Relaxed point defects in TaMoC (P-3m1)

Each is one defect in a periodic cell, named by the atoms that it adds and removes. Nearby atoms may have rearranged, and its site needn't be the most stable one. Unless it was free, the lattice is the bulk crystal's, which may come from another functional.

Cu in place of one Ta atom (C24CuMo24Ta23), relaxed in PBEsol:
72
Lattice="0 0 9.4741 9.216 5.3208 0 -9.216 5.3208 0" pbc="T T T"
C -4.601 2.667 0.008
C 4.607 2.667 0.009
C -6.157 5.332 0.005
C -3.07 5.317 0.008
C 0.003 5.304 0.005
C 3.077 5.317 0.009
C 6.163 5.332 0.005
C -1.527 7.984 0.008
C 1.534 7.984 0.008
Ta -3.028 1.789 1.234
Ta 3.035 1.788 1.234
Ta -4.614 4.441 1.242
Ta -1.524 4.394 1.234
Ta 1.53 4.394 1.234
Ta 4.62 4.441 1.242
Ta -7.708 4.464 1.234
Ta 7.715 4.464 1.234
Ta -3.068 7.096 1.236
Ta 0.004 7.086 1.242
Ta 3.075 7.096 1.236
Cu 0.003 1.775 1.294
Mo -6.129 3.541 3.598
Mo -3.057 3.543 3.596
Mo 3.064 3.543 3.596
Mo 0.004 3.572 3.594
Mo -7.657 6.198 3.594
Mo -4.591 6.205 3.598
Mo -1.534 6.223 3.598
Mo 1.542 6.223 3.598
Mo 4.599 6.204 3.599
Mo 7.664 6.198 3.594
Mo -3.079 8.862 3.599
Mo 0.004 8.883 3.596
C 0.004 0.013 4.739
C -4.599 2.658 4.741
C -1.523 2.657 4.739
C 1.53 2.657 4.739
C -6.146 5.327 4.726
C -3.061 5.321 4.741
C 0.004 5.316 4.726
C 3.069 5.32 4.741
C 6.154 5.327 4.727
C -4.61 7.979 4.741
C -1.534 7.991 4.741
C 1.541 7.99 4.741
Mo -3.063 1.772 5.883
Mo 0.004 1.776 5.876
Mo -7.675 4.442 5.883
Mo -4.604 4.436 5.875
Mo -1.526 4.434 5.883
Mo 1.534 4.434 5.883
Mo 4.612 4.436 5.875
Mo 7.683 4.442 5.883
Mo -6.145 7.092 5.883
Mo -3.068 7.096 5.884
Mo 0.004 7.097 5.875
Mo 3.076 7.096 5.884
Ta -6.162 3.558 8.241
Ta -3.102 3.568 8.205
Ta 3.109 3.568 8.204
Ta -4.623 6.223 8.241
Ta -1.535 6.187 8.241
Ta 1.542 6.187 8.241
Ta 4.63 6.223 8.241
Ta 0.003 8.831 8.205
Ta -3.048 8.879 8.242
Ta -1.505 0.905 8.253
Ta 1.511 0.905 8.252
Ta 0.003 3.516 8.252
C -1.547 2.67 9.463
C 1.553 2.67 9.462
C 0.003 10.628 9.463

Cu in place of one Mo atom (C24CuMo23Ta24), relaxed in PBEsol:
72
Lattice="0 0 9.4741 9.216 5.3208 0 -9.216 5.3208 0" pbc="T T T"
C -3.068 5.321 0
C 3.068 5.321 0
C -4.61 7.977 0
C -1.539 7.985 0
C 1.539 7.985 0
C 4.61 7.977 0
Ta -3.07 1.776 1.235
Ta 0 1.774 1.241
Ta 3.07 1.776 1.235
Ta -7.683 4.435 1.235
Ta -4.613 4.437 1.233
Ta -1.537 4.431 1.235
Ta 1.537 4.431 1.235
Ta 4.613 4.437 1.233
Ta 7.683 4.435 1.235
Ta 0 7.089 1.233
Ta -3.072 7.094 1.251
Ta 3.072 7.094 1.251
Mo -1.51 0.902 3.598
Mo 1.51 0.902 3.598
Mo -3.077 3.55 3.586
Mo 0 3.517 3.598
Mo 3.077 3.55 3.586
Mo -4.604 6.208 3.597
Mo -1.539 6.211 3.597
Mo 1.539 6.211 3.597
Mo 4.604 6.208 3.597
Mo -3.073 8.864 3.597
Mo 0 8.863 3.586
Mo 3.073 8.864 3.597
C 0 0.002 4.741
C -4.609 2.664 4.738
C -1.534 2.659 4.741
C 1.534 2.659 4.741
C 4.609 2.664 4.738
C -6.158 5.329 4.735
C -3.076 5.32 4.738
C 0 5.305 4.735
C 3.076 5.32 4.738
C 6.158 5.329 4.735
C -1.533 7.979 4.738
C 1.533 7.979 4.738
Mo -3.064 1.788 5.865
Mo 3.064 1.788 5.865
Mo -4.62 4.441 5.883
Mo -1.544 4.42 5.865
Mo 1.544 4.42 5.865
Mo 4.62 4.441 5.883
Mo -3.072 7.094 5.878
Mo 0 7.081 5.883
Mo 3.072 7.094 5.878
Mo -1.52 9.755 5.865
Mo 1.52 9.755 5.865
Cu 0 1.774 6.012
Ta -3.07 3.546 8.225
Ta 3.07 3.546 8.225
Ta 0 3.553 8.237
Ta -7.675 6.205 8.237
Ta -4.596 6.204 8.236
Ta -1.539 6.22 8.236
Ta 1.539 6.22 8.236
Ta 4.596 6.204 8.236
Ta 7.675 6.205 8.237
Ta -3.081 8.859 8.236
Ta 0 8.87 8.225
Ta 3.081 8.859 8.236
C 0 0.001 9.472
C -1.535 2.66 9.472
C 1.535 2.66 9.472
C -6.153 5.326 9.468
C 0 5.311 9.468
C 6.153 5.326 9.468

Cu in place of one C atom (C23CuMo24Ta24), relaxed in PBEsol:
72
Lattice="0 0 9.4741 9.216 5.3208 0 -9.216 5.3208 0" pbc="T T T"
C 0.003 0.002 0.001
C -4.605 2.662 0.001
C -1.533 2.662 0.001
C 1.54 2.663 0.001
C 4.611 2.662 0.001
C -6.14 5.323 0.001
C -3.069 5.323 0.001
C 0.003 5.323 0.001
C 3.075 5.323 0.001
C 6.147 5.323 0.001
C -1.533 7.983 0.001
C 1.539 7.983 0.001
Ta -3.076 1.78 1.234
Ta 0.003 1.774 1.241
Ta 3.082 1.78 1.234
Ta -7.677 4.436 1.241
Ta -4.605 4.433 1.246
Ta -1.53 4.437 1.246
Ta 1.537 4.437 1.246
Ta 4.611 4.433 1.246
Ta 7.684 4.436 1.241
Ta -3.071 7.098 1.246
Ta 0.003 7.088 1.234
Ta 3.078 7.098 1.246
Mo -1.686 0.978 3.469
Mo 1.693 0.978 3.469
Mo 0.004 8.692 3.469
Mo 0.004 3.537 3.591
Mo -6.151 3.555 3.591
Mo -3.082 3.557 3.596
Mo 3.089 3.557 3.596
Mo 6.158 3.555 3.591
Mo -4.591 6.217 3.596
Mo -1.533 6.194 3.596
Mo 1.54 6.194 3.596
Mo 4.598 6.217 3.596
Cu 0.004 0.002 4.738
C -4.605 2.662 4.738
C -1.531 2.66 4.738
C 1.538 2.66 4.738
C 4.612 2.662 4.738
C -6.144 5.323 4.738
C -3.068 5.323 4.738
C 0.004 5.323 4.738
C 3.075 5.323 4.738
C 6.151 5.323 4.738
C -1.531 7.986 4.738
C 1.538 7.986 4.738
Mo -3.058 1.769 5.886
Mo 3.065 1.769 5.886
Mo -4.591 4.429 5.88
Mo 4.598 4.429 5.88
Mo -1.533 4.452 5.88
Mo 1.54 4.451 5.88
Mo -3.082 7.088 5.88
Mo 0.004 7.109 5.886
Mo 3.089 7.088 5.88
Mo 0.004 1.953 6.008
Mo -7.523 4.347 6.008
Mo 7.53 4.347 6.008
Ta -1.532 0.888 8.236
Ta 1.539 0.888 8.236
Ta -6.134 3.545 8.242
Ta -3.071 3.548 8.231
Ta 3.078 3.548 8.231
Ta 6.14 3.545 8.242
Ta 0.003 3.557 8.242
Ta -4.605 6.213 8.231
Ta -1.53 6.208 8.231
Ta 1.537 6.208 8.231
Ta 4.611 6.213 8.231
Ta 0.003 8.871 8.236
